Relaxed structures: Pm-3n V3Sb(110) on R-3m PdCoO2(0001)

2 cells of V3Sb(110) on 10 of PdCoO2(0001), with [001] along [10-10]; the film is strained by +1.7% and −0.4% in the plane and −0.4% along its normal. The learned potential PET-MAD placed the film on the substrate, for up to three pairs of terminations. DFT then relaxed up to 6 Å on each side of the interface, with the rest of the substrate held and the rest of the film rigid, and the same atoms of each slab alone.

The interface (20 Co, 40 O, 20 Pd, 16 Sb and 48 V atoms), relaxed in r2SCAN+rVV10:
144
Lattice="0 4.8792 0 -14.0851 0 0 0 0 38.4" pbc="T T F"
O -12.676 0.821 7.122
O -9.859 0.821 7.122
O -7.042 0.821 7.122
O -4.225 0.821 7.122
O -1.407 0.821 7.122
O -11.267 3.26 7.122
O -8.45 3.26 7.122
O -5.633 3.26 7.122
O -2.816 3.26 7.122
O 0.001 3.26 7.122
Co -11.268 1.634 7.989
Co -8.451 1.634 7.989
Co -5.634 1.634 7.989
Co -2.817 1.634 7.989
Co 0 1.634 7.989
Co -12.677 4.073 7.989
Co -9.86 4.073 7.989
Co -7.043 4.073 7.989
Co -4.226 4.073 7.989
Co -1.409 4.073 7.989
O -14.084 0.007 8.975
O -11.267 0.007 8.975
O -8.45 0.007 8.975
O -5.633 0.007 8.975
O -2.816 0.007 8.975
O -12.675 2.447 8.975
O -9.858 2.447 8.975
O -7.041 2.447 8.975
O -4.224 2.447 8.975
O -1.407 2.447 8.975
Pd -14.082 0.003 10.939
Pd -11.265 0.003 10.939
Pd -8.448 0.003 10.939
Pd -5.631 0.003 10.939
Pd -2.814 0.003 10.939
Pd -12.674 2.442 10.939
Pd -9.857 2.442 10.939
Pd -7.04 2.442 10.939
Pd -4.223 2.442 10.939
Pd -1.406 2.442 10.939
O -11.284 0.009 12.889
O -12.707 2.436 12.909
O -9.838 2.449 12.889
O -7.009 2.438 12.934
O -8.415 4.875 12.908
O -0.027 4.878 12.934
O -5.602 0.001 12.961
O -4.211 2.436 12.984
O -1.435 2.441 12.961
O -2.825 4.876 12.984
Co -9.835 0.821 13.797
Co -11.287 3.261 13.797
Co -12.692 0.801 13.863
Co -7.037 0.812 13.896
Co -1.417 0.82 13.935
Co -8.43 3.24 13.863
Co -5.62 3.259 13.935
Co 0 3.252 13.896
Co -4.214 0.81 13.975
Co -2.822 3.249 13.976
O -11.253 1.618 14.752
O -8.466 1.625 14.817
O -12.656 4.064 14.817
O -9.869 4.058 14.752
O -14.053 1.628 14.877
O -5.66 1.633 14.887
O -7.069 4.068 14.877
O -1.377 4.072 14.887
O -2.787 1.627 14.971
O -4.25 4.066 14.971
Pd -10.444 0.349 16.517
Pd -10.677 2.788 16.518
Pd -6.202 1.644 16.908
Pd -0.835 4.085 16.908
Pd -13.57 1.66 16.99
Pd -7.552 4.097 16.989
Pd -2.37 1.629 17.245
Pd -4.669 4.067 17.248
Pd -8.707 1.673 17.919
Pd -12.414 4.114 17.919
V -11.519 1.633 18.48
V -4.494 1.627 18.492
V -9.602 4.072 18.48
V -2.541 4.068 18.492
V -6.897 0.407 19.284
V -0.158 0.475 19.274
V -0.133 2.849 19.289
V -6.882 2.913 19.277
V -2.645 1.652 20.054
V -4.39 4.092 20.055
V -9.776 1.649 20.215
V -11.345 4.088 20.215
Sb -12.393 1.648 21.052
Sb -5.23 1.652 21.081
Sb -8.728 4.089 21.052
Sb -1.806 4.092 21.081
V -7.876 1.649 21.885
V -0.896 1.652 21.885
V -13.245 4.088 21.885
V -6.139 4.092 21.885
V -10.56 0.431 22.741
V -10.561 2.871 22.74
V -3.519 0.432 22.787
V -3.518 2.872 22.787
V -13.244 1.652 23.619
V -6.185 1.652 23.62
V -7.878 4.092 23.619
V -0.851 4.091 23.621
Sb -8.801 1.651 24.475
Sb -1.758 1.651 24.475
Sb -12.321 4.092 24.476
Sb -5.278 4.092 24.476
V -11.427 1.653 25.333
V -4.384 1.653 25.333
V -9.693 4.091 25.332
V -2.651 4.091 25.332
V -7.041 0.433 26.199
V 0.001 0.433 26.199
V -14.083 2.873 26.199
V -7.041 2.873 26.199
V -9.709 1.653 27.07
V -2.666 1.653 27.07
V -11.417 4.092 27.075
V -4.374 4.092 27.075
Sb -12.326 1.653 27.895
Sb -5.284 1.653 27.895
Sb -8.8 4.092 27.894
Sb -1.757 4.092 27.894
V -7.86 1.653 28.802
V -0.818 1.653 28.802
V -13.267 4.094 28.798
V -6.225 4.094 28.798
V -10.565 0.432 29.581
V -3.522 0.432 29.581
V -10.563 2.872 29.58
V -3.521 2.872 29.58
V -13.193 1.651 30.459
V -6.15 1.651 30.459
V -7.936 4.093 30.459
V -0.894 4.093 30.459
Sb -8.814 1.653 31.363
Sb -1.772 1.653 31.363
Sb -12.316 4.091 31.36
Sb -5.273 4.091 31.36

The strained slab of Pm-3n V3Sb(110) alone (16 Sb and 48 V atoms), relaxed in r2SCAN+rVV10:
64
Lattice="0 4.8792 0 -14.0851 0 0 0 0 25.92" pbc="T T F"
V -11.556 1.629 6.541
V -4.518 1.588 6.538
V -2.529 4.013 6.536
V -9.577 4.058 6.54
V -7.051 0.42 7.413
V -0.001 0.424 7.416
V -14.083 2.861 7.414
V -7.045 2.868 7.415
V -9.742 1.639 7.877
V -2.7 1.634 7.881
V -11.393 4.079 7.875
V -4.351 4.074 7.877
Sb -12.274 1.64 9.076
Sb -5.234 1.636 9.073
Sb -8.86 4.078 9.075
Sb -1.816 4.076 9.071
V -7.878 1.638 9.86
V -0.834 1.635 9.859
V -13.258 4.079 9.861
V -6.216 4.075 9.861
V -10.568 0.417 10.77
V -3.524 0.415 10.767
V -10.566 2.858 10.77
V -3.525 2.856 10.767
V -13.257 1.637 11.598
V -6.214 1.637 11.596
V -7.875 4.076 11.597
V -0.833 4.077 11.595
Sb -8.807 1.636 12.451
Sb -1.764 1.636 12.451
Sb -12.326 4.077 12.452
Sb -5.284 4.077 12.452
V -11.432 1.638 13.309
V -4.39 1.638 13.309
V -9.699 4.076 13.307
V -2.656 4.076 13.307
V -7.047 0.417 14.175
V -0.004 0.417 14.175
V -7.047 2.858 14.175
V -0.004 2.858 14.175
V -9.714 1.637 15.046
V -2.672 1.637 15.046
V -11.422 4.077 15.05
V -4.38 4.077 15.05
Sb -12.332 1.638 15.87
Sb -5.289 1.638 15.87
Sb -8.805 4.077 15.87
Sb -1.762 4.077 15.87
V -7.866 1.638 16.778
V -0.823 1.638 16.778
V -13.273 4.078 16.774
V -6.23 4.078 16.774
V -10.57 0.417 17.556
V -3.528 0.417 17.556
V -10.569 2.857 17.556
V -3.526 2.857 17.556
V -13.198 1.636 18.435
V -6.156 1.636 18.435
V -7.942 4.078 18.435
V -0.899 4.078 18.435
Sb -8.82 1.637 19.339
Sb -1.777 1.637 19.339
Sb -12.321 4.075 19.336
Sb -5.279 4.075 19.336

The interface (20 Co, 40 O, 20 Pd, 16 Sb and 48 V atoms), relaxed in r2SCAN+rVV10:
144
Lattice="0 4.8792 0 -14.0851 0 0 0 0 38.4" pbc="T T F"
Pd -14.075 0.014 7.228
Pd -11.258 0.014 7.228
Pd -8.441 0.014 7.228
Pd -5.624 0.014 7.228
Pd -2.807 0.014 7.228
Pd -12.667 2.454 7.228
Pd -9.85 2.454 7.228
Pd -7.033 2.454 7.228
Pd -4.216 2.454 7.228
Pd -1.399 2.454 7.228
O -11.27 0.003 9.293
O -8.453 0.003 9.293
O -5.636 0.003 9.293
O -2.819 0.003 9.293
O -0.002 0.003 9.293
O -12.679 2.442 9.293
O -9.862 2.442 9.293
O -7.045 2.442 9.293
O -4.228 2.442 9.293
O -1.411 2.442 9.293
Co -12.68 0.815 10.231
Co -9.863 0.815 10.231
Co -7.046 0.815 10.231
Co -4.229 0.815 10.231
Co -1.411 0.815 10.231
Co -11.271 3.255 10.231
Co -8.454 3.255 10.231
Co -5.637 3.255 10.231
Co -2.82 3.255 10.231
Co -0.003 3.255 10.231
O -11.271 1.629 11.187
O -8.454 1.629 11.187
O -5.637 1.629 11.187
O -2.82 1.629 11.187
O -0.003 1.629 11.187
O -12.679 4.068 11.187
O -9.862 4.068 11.187
O -7.045 4.068 11.187
O -4.228 4.068 11.187
O -1.411 4.068 11.187
Pd -14.08 1.621 13.173
Pd -11.279 1.621 13.176
Pd -8.442 1.638 13.167
Pd -5.64 1.626 13.191
Pd -2.828 1.625 13.179
Pd -12.679 4.066 13.191
Pd -9.877 4.077 13.167
Pd -7.04 4.06 13.176
Pd -4.239 4.061 13.174
Pd -1.406 4.065 13.179
O -14.063 1.61 15.177
O -11.287 1.595 15.185
O -8.425 1.647 15.161
O -5.656 1.621 15.219
O -2.848 1.631 15.18
O -7.036 4.036 15.184
O -12.667 4.061 15.219
O -9.898 4.087 15.162
O -4.26 4.05 15.177
O -1.39 4.07 15.18
Co -9.87 2.434 16.043
Co -8.452 4.873 16.042
Co -1.385 2.426 16.093
Co -2.853 4.866 16.093
Co -14.061 0.01 16.153
Co -12.674 2.416 16.15
Co -7.051 2.429 16.187
Co -4.262 2.45 16.153
Co -11.273 4.868 16.188
Co -5.649 4.856 16.151
O -9.809 0.827 17.145
O -8.512 3.268 17.144
O -1.535 0.797 17.162
O -2.703 3.236 17.163
O -12.682 0.815 17.256
O -6.988 0.792 17.272
O -4.293 0.869 17.251
O -11.337 3.23 17.273
O -14.033 3.307 17.25
O -5.642 3.256 17.257
V -2.902 1.743 18.511
V -1.336 4.184 18.51
V -10.018 2.203 18.553
V -8.308 4.647 18.55
V -5.641 0.743 18.913
V -12.695 3.18 18.914
V -12.691 0.903 19.209
V -5.637 3.34 19.209
V -1.278 1.938 20.098
V -8.351 2.163 20.113
V -2.967 4.377 20.099
V -9.98 4.604 20.115
Sb -3.937 1.957 20.942
Sb -0.309 4.397 20.943
Sb -10.972 2.149 20.992
Sb -7.359 4.588 20.992
V -13.563 1.962 21.809
V -6.505 2.136 21.812
V -4.768 4.401 21.808
V -11.825 4.576 21.812
V -2.1 0.793 22.661
V -9.187 0.875 22.675
V -2.149 3.234 22.66
V -9.146 3.317 22.677
V -11.847 2.06 23.543
V -4.799 2.063 23.523
V -13.535 4.503 23.525
V -6.486 4.499 23.544
Sb -7.407 2.06 24.387
Sb -0.364 2.06 24.387
Sb -10.927 4.5 24.388
Sb -3.884 4.5 24.388
V -10.033 2.061 25.245
V -2.99 2.061 25.245
V -8.299 4.499 25.244
V -1.257 4.499 25.244
V -12.69 0.841 26.112
V -5.647 0.841 26.112
V -12.689 3.281 26.111
V -5.647 3.281 26.111
V -8.315 2.061 26.983
V -1.272 2.061 26.983
V -10.023 4.5 26.987
V -2.98 4.5 26.987
Sb -10.932 2.061 27.807
Sb -3.89 2.061 27.807
Sb -7.406 4.5 27.806
Sb -0.363 4.5 27.806
V -13.509 2.062 28.714
V -6.466 2.062 28.714
V -11.873 4.502 28.71
V -4.831 4.502 28.71
V -9.171 0.841 29.493
V -2.128 0.841 29.493
V -9.169 3.281 29.492
V -2.127 3.281 29.492
V -11.799 2.06 30.371
V -4.756 2.06 30.371
V -13.585 4.501 30.371
V -6.542 4.501 30.371
Sb -7.42 2.061 31.276
Sb -0.378 2.061 31.276
Sb -10.922 4.499 31.273
Sb -3.879 4.499 31.273

The interface (20 Co, 40 O, 20 Pd, 16 Sb and 48 V atoms), relaxed in r2SCAN+rVV10:
144
Lattice="0 4.8792 0 -14.0851 0 0 0 0 38.4" pbc="T T F"
O -12.676 0.821 6.847
O -9.859 0.821 6.847
O -7.042 0.821 6.847
O -4.225 0.821 6.847
O -1.407 0.821 6.847
O -11.267 3.26 6.847
O -8.45 3.26 6.847
O -5.633 3.26 6.847
O -2.816 3.26 6.847
O 0.001 3.26 6.847
Co -11.268 1.634 7.714
Co -8.451 1.634 7.714
Co -5.634 1.634 7.714
Co -2.817 1.634 7.714
Co 0 1.634 7.714
Co -12.677 4.073 7.714
Co -9.86 4.073 7.714
Co -7.043 4.073 7.714
Co -4.226 4.073 7.714
Co -1.409 4.073 7.714
O -14.084 0.007 8.7
O -11.267 0.007 8.7
O -8.45 0.007 8.7
O -5.633 0.007 8.7
O -2.816 0.007 8.7
O -12.675 2.447 8.7
O -9.858 2.447 8.7
O -7.041 2.447 8.7
O -4.224 2.447 8.7
O -1.407 2.447 8.7
Pd -14.082 0.003 10.664
Pd -11.265 0.003 10.664
Pd -8.448 0.003 10.664
Pd -5.631 0.003 10.664
Pd -2.814 0.003 10.664
Pd -12.674 2.442 10.664
Pd -9.857 2.442 10.664
Pd -7.04 2.442 10.664
Pd -4.223 2.442 10.664
Pd -1.406 2.442 10.664
O -14.074 0.02 12.635
O -8.478 0.014 12.649
O -7.05 2.448 12.635
O -1.427 2.427 12.649
O -12.647 2.461 12.647
O -5.614 4.865 12.649
O -11.254 0.026 12.673
O -4.206 2.396 12.676
O -9.871 2.46 12.672
O -2.827 4.834 12.677
Co -12.66 0.837 13.611
Co -9.864 0.84 13.649
Co -7.04 0.818 13.562
Co -1.423 0.799 13.599
Co -5.615 3.227 13.6
Co -14.08 3.266 13.555
Co -11.265 3.282 13.648
Co -8.464 3.273 13.607
Co -4.223 0.768 13.659
Co -2.819 3.209 13.662
O -0.009 1.647 14.5
O -7.039 4.061 14.502
O -5.655 1.62 14.562
O -2.812 1.551 14.642
O -11.271 1.682 14.633
O -8.415 1.65 14.57
O -4.224 3.989 14.637
O -12.707 4.093 14.56
O -9.85 4.116 14.636
O -1.381 4.061 14.572
Pd -7.149 1.56 16.338
Pd -0.119 4.09 16.338
Pd -0.035 1.652 16.54
Pd -7.087 4.002 16.542
Pd -9.795 0.062 16.823
Pd -2.75 0.68 16.825
Pd -11.342 2.538 16.88
Pd -4.304 3.079 16.888
Sb -12.265 0.204 17.728
Sb -5.22 0.54 17.733
Pd -8.871 2.659 18.018
Pd -1.829 2.972 18.019
V -7.983 0.287 18.622
V -0.939 0.464 18.616
V -13.288 2.726 18.668
V -6.255 2.896 18.665
V -10.597 1.521 19.497
V -3.51 1.645 19.503
V -10.552 3.986 19.503
V -3.555 4.107 19.499
V -13.275 0.37 20.294
V -6.235 0.38 20.295
V -7.88 2.804 20.387
V -0.836 2.824 20.384
Sb -8.812 0.361 21.242
Sb -1.769 0.389 21.24
Sb -12.329 2.8 21.216
Sb -5.288 2.829 21.215
V -11.428 0.355 22.048
V -4.386 0.394 22.048
V -9.722 2.799 22.048
V -2.68 2.83 22.047
V -7.052 1.592 22.932
V -0.01 1.592 22.933
V -7.053 4.036 22.933
V -0.009 4.036 22.932
V -9.714 0.376 23.79
V -2.671 0.376 23.79
V -11.445 2.812 23.791
V -4.403 2.812 23.791
Sb -12.341 0.374 24.645
Sb -5.299 0.374 24.645
Sb -8.819 2.815 24.646
Sb -1.776 2.815 24.646
V -7.925 0.376 25.503
V -0.882 0.376 25.503
V -13.234 2.814 25.502
V -6.191 2.814 25.502
V -10.586 1.602 26.332
V -3.543 1.602 26.332
V -10.586 4.028 26.332
V -3.544 4.028 26.332
V -7.897 2.814 27.232
V -0.855 2.814 27.232
V -13.248 0.374 27.261
V -6.205 0.374 27.261
Sb -8.857 0.375 28.026
Sb -1.815 0.375 28.026
Sb -12.314 2.814 28.043
Sb -5.271 2.814 28.043
V -9.768 2.817 29.013
V -2.725 2.817 29.013
V -11.42 0.375 29.125
V -4.378 0.375 29.125
V -7.073 1.601 29.693
V -0.03 1.601 29.693
V -7.074 4.03 29.691
V -0.031 4.03 29.691
V -11.42 2.815 30.549
V -4.378 2.815 30.549
V -9.563 0.376 30.588
V -2.52 0.376 30.588
Sb -8.77 2.815 31.586
Sb -1.727 2.815 31.586

The strained slab of Pm-3n V3Sb(110) alone (16 Sb and 48 V atoms), relaxed in r2SCAN+rVV10:
64
Lattice="0 4.8792 0 -14.0851 0 0 0 0 26.88" pbc="T T F"
Sb -12.218 0.365 6.476
Sb -5.175 0.361 6.476
V -7.872 0.343 7.506
V -0.83 0.354 7.506
V -12.939 2.804 7.477
V -5.897 2.8 7.477
V -10.586 1.617 8.387
V -3.543 1.616 8.387
V -10.583 4.005 8.386
V -3.541 4.003 8.387
V -7.868 2.815 8.932
V -0.826 2.813 8.932
V -13.287 0.372 9.038
V -6.244 0.371 9.038
Sb -8.789 0.374 10.029
Sb -1.746 0.373 10.029
Sb -12.38 2.812 10.063
Sb -5.337 2.811 10.063
V -9.736 2.812 10.831
V -2.693 2.811 10.831
V -11.405 0.372 10.855
V -4.362 0.371 10.855
V -7.064 1.586 11.741
V -0.021 1.586 11.74
V -7.064 4.037 11.74
V -0.022 4.037 11.74
V -9.714 0.373 12.584
V -2.672 0.373 12.584
V -11.446 2.809 12.585
V -4.404 2.809 12.585
Sb -12.342 0.371 13.439
Sb -5.3 0.371 13.439
Sb -8.819 2.812 13.44
Sb -1.777 2.812 13.44
V -7.925 0.373 14.297
V -0.883 0.373 14.297
V -13.234 2.811 14.296
V -6.192 2.811 14.296
V -10.587 1.599 15.126
V -3.544 1.599 15.126
V -10.587 4.025 15.126
V -3.545 4.025 15.126
V -7.898 2.812 16.026
V -0.856 2.812 16.026
V -13.248 0.371 16.055
V -6.206 0.371 16.055
Sb -8.858 0.372 16.82
Sb -1.815 0.372 16.82
Sb -12.315 2.811 16.837
Sb -5.272 2.811 16.837
V -9.768 2.813 17.807
V -2.726 2.813 17.807
V -11.421 0.372 17.919
V -4.378 0.372 17.919
V -7.073 1.598 18.487
V -0.031 1.598 18.487
V -7.075 4.027 18.485
V -0.032 4.027 18.485
V -11.421 2.812 19.343
V -4.378 2.812 19.343
V -9.563 0.373 19.383
V -2.521 0.373 19.383
Sb -8.771 2.812 20.38
Sb -1.728 2.812 20.38
